Relaxed point defects in AgLiNa2Te4Ba4F4 (P-4m2)

Each is one defect in a periodic cell, named by the atoms that it adds and removes. Nearby atoms may have rearranged, and its site needn't be the most stable one. Unless it was free, the lattice is the bulk crystal's, which may come from another functional.

K in place of one Ba atom (Ag5Ba19F20KLi5Na10Te20, charge -1), loosely relaxed in r2SCAN+rVV10:
80
Lattice="-4.5349 -9.0698 0 -9.0698 4.5349 0 4.5349 0 -19.2917" pbc="T T T"
Te -4.528 -6.811 -17.66
Te -4.53 2.258 -17.661
Te 0.006 -6.81 -17.63
Te -4.522 -2.27 -17.616
Te 0.001 -2.272 -17.64
Ba -2.262 -4.552 -16.384
Ba -6.806 -4.548 -16.383
Ba -6.795 -0.003 -16.389
Ba -2.259 -0.001 -16.399
Ba 2.278 -0.003 -16.41
F -9.069 -4.543 -14.521
F -4.53 -4.545 -14.484
F 0.013 -4.543 -14.509
F -4.516 -0.004 -14.502
F 0.01 -0.007 -14.513
Na -4.527 2.261 -14.454
Na -4.527 -6.812 -14.444
F -2.265 -6.806 -14.436
Na -9.065 -2.278 -14.438
F -6.798 -2.28 -14.417
Na -4.529 -2.277 -14.429
F -2.261 -2.284 -14.415
Na 0.007 -2.277 -14.442
F -6.796 2.253 -14.441
F -2.259 2.259 -14.437
Ba -2.265 -0.009 -12.559
Ba 2.28 -0.004 -12.558
Ba -6.795 -4.543 -12.536
Ba -2.266 -4.547 -12.529
Ba -6.803 -0.005 -12.547
Te -9.074 -2.282 -11.263
Te 0.005 -2.274 -11.252
Te -4.536 2.258 -11.251
Te -4.526 -6.83 -11.239
Te -4.544 -2.254 -11.23
Li -2.211 -6.811 -9.606
Li -6.863 -2.264 -9.605
Li -2.27 -2.261 -9.638
Li -6.802 2.265 -9.633
Li -2.264 2.256 -9.639
Te -11.345 -4.55 -8.079
Te -6.8 -4.548 -8.091
Te -2.272 -4.517 -8.086
Te -6.796 0.017 -8.079
Te -2.273 0 -8.059
K -9.069 -2.267 -6.851
Ba -4.491 -6.792 -6.763
Ba -4.581 -2.273 -6.768
Ba 0.003 -2.312 -6.72
Ba -4.548 2.32 -6.721
F -6.685 -6.803 -4.869
Na -11.336 -4.525 -4.887
Na -6.81 -4.523 -4.89
Na -2.271 -4.536 -4.884
F -2.398 -2.258 -4.87
Na -6.813 0.001 -4.892
Na -2.275 0.007 -4.855
F -2.424 -6.804 -4.783
F -4.54 -4.53 -4.789
F -6.66 -2.257 -4.791
F -0.012 -0.115 -4.775
F -4.533 0.126 -4.775
F -6.807 2.271 -4.841
F -9.067 -4.663 -4.69
F -9.081 0.143 -4.688
Ba -9.08 -2.26 -3.098
Ba -4.543 -6.796 -2.943
Ba -4.536 -2.27 -2.943
Ba -9.058 2.278 -2.904
Ba -4.56 2.273 -2.904
Te -11.331 -4.499 -1.631
Te -6.816 -4.513 -1.638
Te -2.261 -4.549 -1.636
Te -6.815 -0.021 -1.63
Te -2.276 0.004 -1.62
Ag -4.532 -9.061 -0.003
Ag -9.066 -4.502 -0.004
Ag -4.538 -4.542 -0.019
Ag -9.077 -0.04 -0.002
Ag -4.545 -0.008 -0.002

K in place of one Ba atom (Ag5Ba19F20KLi5Na10Te20, charge +1), relaxed in r2SCAN+rVV10:
80
Lattice="-4.5349 -9.0698 0 -9.0698 4.5349 0 4.5349 0 -19.2917" pbc="T T T"
Te -4.522 -6.801 -17.695
Te 0.004 -6.805 -17.685
Te -4.527 -2.271 -17.67
Te 0.008 -2.271 -17.688
Te -4.537 2.255 -17.701
Ba -6.803 -4.541 -16.338
Ba -2.261 -4.539 -16.325
Ba -6.798 -0.013 -16.334
Ba -2.26 0.004 -16.339
Ba 2.271 0.001 -16.332
F -2.265 -6.802 -14.457
F -9.061 -4.543 -14.531
F -4.535 -4.544 -14.506
F 0.017 -4.54 -14.526
F -6.793 -2.279 -14.461
F -4.52 -0.006 -14.514
F 0.004 -0.006 -14.518
F -6.794 2.265 -14.457
F -2.259 2.255 -14.457
Na -4.53 -6.812 -14.408
Na -9.063 -2.277 -14.413
Na -4.528 -2.276 -14.405
F -2.261 -2.284 -14.446
Na 0.008 -2.276 -14.41
Na -4.527 2.26 -14.412
Ba -6.794 -4.534 -12.516
Ba -2.269 -4.543 -12.512
Ba -6.8 -0.012 -12.523
Ba -2.268 -0.001 -12.504
Ba 2.266 0.008 -12.52
Te -4.528 -6.811 -11.191
Te -9.068 -2.27 -11.246
Te -4.542 -2.265 -11.192
Te 0.007 -2.277 -11.215
Te -4.538 2.261 -11.217
Li -6.819 -6.787 -9.638
Li -2.212 -6.809 -9.626
Li -6.854 -2.256 -9.627
Li -2.251 -2.277 -9.636
Li -6.801 2.267 -9.626
Te -11.312 -4.526 -8.064
Te -6.849 -4.513 -8.081
Te -2.227 -4.543 -8.081
Te -6.83 -0.005 -8.063
Te -2.267 0.003 -8.095
Ba -4.538 -6.775 -6.8
Ba -4.535 -2.288 -6.788
Ba 0.002 -2.257 -6.738
Ba -4.537 2.272 -6.736
Ba -9.079 -2.263 -6.591
F -6.686 -6.802 -4.861
F -2.423 -6.8 -4.928
F -6.663 -2.253 -4.91
Na -2.274 0.008 -4.883
F -9.07 -4.662 -4.816
Na -11.34 -4.523 -4.833
Na -6.813 -4.523 -4.844
F -4.545 -4.527 -4.759
Na -2.282 -4.53 -4.842
F -2.397 -2.254 -4.848
Na -6.814 0.005 -4.834
F -9.085 0.143 -4.818
F -6.807 2.275 -4.807
F -0.01 -0.116 -4.733
F -4.535 0.125 -4.735
Ba -4.523 -6.807 -2.991
Ba -4.56 -2.256 -2.982
K -9.064 -2.261 -2.929
Ba -9.067 2.246 -2.939
Ba -4.555 2.301 -2.944
Te -11.336 -4.508 -1.577
Te -6.796 -4.522 -1.593
Te -2.274 -4.542 -1.592
Te -6.807 -0.012 -1.573
Te -2.272 0.005 -1.583
Ag -9.061 -4.51 -0.026
Ag -4.535 -4.54 -0.025
Ag -9.082 -0.038 -0.025
Ag -4.535 -0.004 -0.019
Ag -0.002 0 -0.021

K in place of one Ba atom (Ag5Ba19F20KLi5Na10Te20, atomic moments summing to 0.7 μB), relaxed in r2SCAN+rVV10:
80
Lattice="-4.5349 -9.0698 0 -9.0698 4.5349 0 4.5349 0 -19.2917" pbc="T T T"
Te -4.524 -6.799 -17.673
Te -0.001 -6.807 -17.675
Te -4.525 -2.279 -17.666
Te 0.004 -2.277 -17.672
Te -4.542 2.257 -17.677
Ba -6.801 -4.545 -16.388
Ba -2.26 -4.539 -16.38
Ba -6.799 -0.011 -16.387
Ba -2.261 -0.004 -16.381
Ba 2.269 -0.011 -16.375
F -2.266 -6.808 -14.46
F -9.055 -4.548 -14.538
F -4.536 -4.548 -14.52
F 0.01 -4.544 -14.541
Na -9.063 -2.28 -14.461
F -6.795 -2.279 -14.468
F -2.262 -2.28 -14.456
F -4.53 -0.012 -14.525
F 0.006 -0.01 -14.525
F -2.263 2.246 -14.455
F -6.796 2.265 -14.464
Na -4.532 -6.816 -14.443
Na -4.528 -2.282 -14.438
Na 0.008 -2.281 -14.444
Na -4.529 2.253 -14.445
Ba -6.796 -4.546 -12.557
Ba -2.272 -4.533 -12.558
Ba -6.799 -0.002 -12.572
Ba -2.264 -0.01 -12.55
Ba 2.264 -0.014 -12.56
Te -9.067 -2.274 -11.281
Te -4.529 -6.804 -11.219
Te -4.542 -2.277 -11.225
Te 0.003 -2.281 -11.245
Te -4.541 2.27 -11.244
Li -2.254 -2.279 -9.651
Li -6.821 -6.792 -9.647
Li -2.211 -6.809 -9.634
Li -6.854 -2.263 -9.633
Li -6.806 2.263 -9.64
Te -11.32 -4.53 -8.058
Te -6.834 -4.531 -8.071
Te -2.233 -4.541 -8.072
Te -6.816 -0.007 -8.055
Te -2.263 -0.004 -8.078
Ba -4.541 -6.779 -6.78
Ba -4.539 -2.29 -6.776
Ba 0.01 -2.258 -6.728
Ba -4.546 2.26 -6.732
Ba -9.065 -2.271 -6.587
F -6.656 -6.808 -4.868
F -2.424 -6.811 -4.944
F -6.653 -2.256 -4.929
F -2.421 -2.255 -4.868
Na -2.272 0.008 -4.864
F -9.063 -4.687 -4.847
Na -11.335 -4.537 -4.833
Na -6.802 -4.532 -4.832
F -4.539 -4.533 -4.78
Na -2.277 -4.535 -4.832
F -0.01 -0.144 -4.76
Na -6.815 0.004 -4.832
F -4.534 0.139 -4.761
F -9.086 0.157 -4.844
F -6.799 2.268 -4.839
Ba -4.511 -6.806 -2.968
Ba -4.566 -2.277 -2.964
K -9.067 -2.263 -2.862
Ba -9.055 2.24 -2.924
Ba -4.553 2.3 -2.927
Te -6.792 -4.553 -1.617
Te -11.34 -4.543 -1.609
Te -2.281 -4.53 -1.618
Te -6.796 -0.009 -1.611
Te -2.268 0 -1.634
Ag -9.064 -4.526 -0.02
Ag -4.538 -4.542 -0.02
Ag -9.075 -0.03 -0.02
Ag -4.534 -0.001 -0.016
Ag -0.005 -0.009 -0.016
